Relaxed structures: NaSbO3/K0.5Ag0.5TaO3 on SrTiO3(001)

Each layer is strained to the substrate's lattice, and an alloy is one ordered cell. In a superlattice, the layers' middles were held while the interfaces relaxed.

A superlattice of the two layers (Ag6K5Na13O72Sb13Ta11), relaxed in r2SCAN:
120
Lattice="5.524 0 0 0 5.524 0 0 0 46.7746" pbc="T T T"
Ta 0 0.015 0.024
Sb 2.779 2.765 0.027
O 4.016 1.237 0.138
O 4.329 3.964 0.295
O 0.154 0.111 2.014
Ag 0.011 2.731 2.028
O 2.507 2.699 1.999
K 2.778 5.48 2.01
O 4.242 4.037 3.821
O 4.024 1.27 3.958
Ta 2.757 2.759 4
O 1.496 4.263 4.041
Ta 0.006 5.518 3.998
O 1.261 1.497 4.201
K 2.745 0.023 5.992
O 2.917 2.843 5.986
Ag 5.507 2.778 5.995
O 5.42 5.387 5.998
O 1.26 1.502 7.811
Ta 0 0 7.987
O 4.018 1.256 7.987
Ta 2.762 2.762 7.987
O 1.506 4.268 7.987
O 4.264 4.022 8.164
O 0.089 0.143 9.984
Ag 0.015 2.747 9.984
O 2.619 2.673 9.984
K 2.783 5.503 9.984
O 4.264 4.022 11.804
Ta 0 0 11.981
O 4.018 1.256 11.981
Ta 2.762 2.762 11.981
O 1.506 4.268 11.981
O 1.26 1.502 12.157
K 2.741 0.021 13.978
Ag 5.509 2.777 13.978
O 2.905 2.851 13.978
O 5.435 5.381 13.978
O 1.258 1.501 15.782
O 4.02 1.263 15.998
Ta 2.759 2.758 15.973
O 1.502 4.267 15.957
Ta 0.004 5.517 15.978
O 4.252 4.029 16.155
O 0.131 0.131 17.972
Ag 0.026 2.726 17.955
O 2.558 2.689 17.975
K 2.778 5.491 17.971
O 4.332 3.958 19.683
O 4 1.206 19.903
Ta 5.51 0.001 19.967
Ta 2.773 2.769 19.961
O 1.57 4.297 20.105
O 1.291 1.471 20.171
Na 2.753 0.125 21.907
Ag 0.018 2.822 21.882
O 3.113 2.785 21.925
O 5.192 5.381 21.928
O 1.177 1.597 23.512
O 1.661 4.405 23.599
Sb 2.778 2.772 23.863
Sb 0.016 5.506 23.86
O 3.928 1.163 24.125
O 4.369 3.94 24.241
O 0.477 0.147 25.775
Na 5.493 2.569 25.784
O 2.289 2.844 25.774
Na 2.804 5.351 25.755
O 3.929 1.173 27.342
O 4.364 3.934 27.344
Sb 0.001 0.001 27.686
Sb 2.766 2.761 27.686
O 1.168 1.587 28.036
O 1.601 4.35 28.016
Na 2.718 0.185 29.594
O 3.252 2.647 29.597
Na 0.045 2.95 29.597
O 5.037 5.405 29.596
O 1.167 1.585 31.162
O 1.595 4.347 31.162
Sb 0 0 31.507
Sb 2.762 2.762 31.507
O 3.929 1.177 31.852
O 4.357 3.939 31.852
O 0.491 0.118 33.415
Na 5.479 2.575 33.415
O 2.271 2.88 33.415
Na 2.807 5.337 33.415
O 3.929 1.177 34.979
O 4.357 3.939 34.979
Sb 0 0 35.324
Sb 2.762 2.762 35.324
O 1.167 1.585 35.669
O 1.595 4.347 35.669
Na 2.717 0.187 37.232
O 3.253 2.644 37.232
Na 0.045 2.949 37.232
O 5.033 5.406 37.232
O 1.169 1.585 38.791
O 1.596 4.348 38.798
Sb 0.001 0.001 39.138
Sb 2.763 2.762 39.14
O 3.931 1.178 39.488
O 4.359 3.94 39.485
O 0.49 0.13 41.045
Na 5.482 2.574 41.049
O 2.275 2.87 41.048
Na 2.809 5.339 41.058
O 4.363 3.933 42.609
O 3.923 1.166 42.654
Sb 0.008 5.517 42.95
Sb 2.761 2.763 42.958
O 1.166 1.593 43.307
O 1.609 4.36 43.281
Na 2.757 0.141 44.875
O 3.209 2.733 44.869
Na 0.033 2.901 44.907
O 5.158 5.408 44.867
O 1.279 1.495 46.537
O 1.551 4.287 46.596
